Relaxed crystal structures

MgCd4S5 (I-4), relaxed in r2SCAN+rVV10:
{"group": "I-4", "cell": {"a": 9.181, "c": 5.81}, "sites": [["Mg", "2a", 0, 0, 0], ["Cd", "8g", 0.1005, 0.2981, 0.5008], ["S", "2c", 0, 0.5, 0.25], ["S", "8g", 0.0966, 0.8053, 0.7585]]}
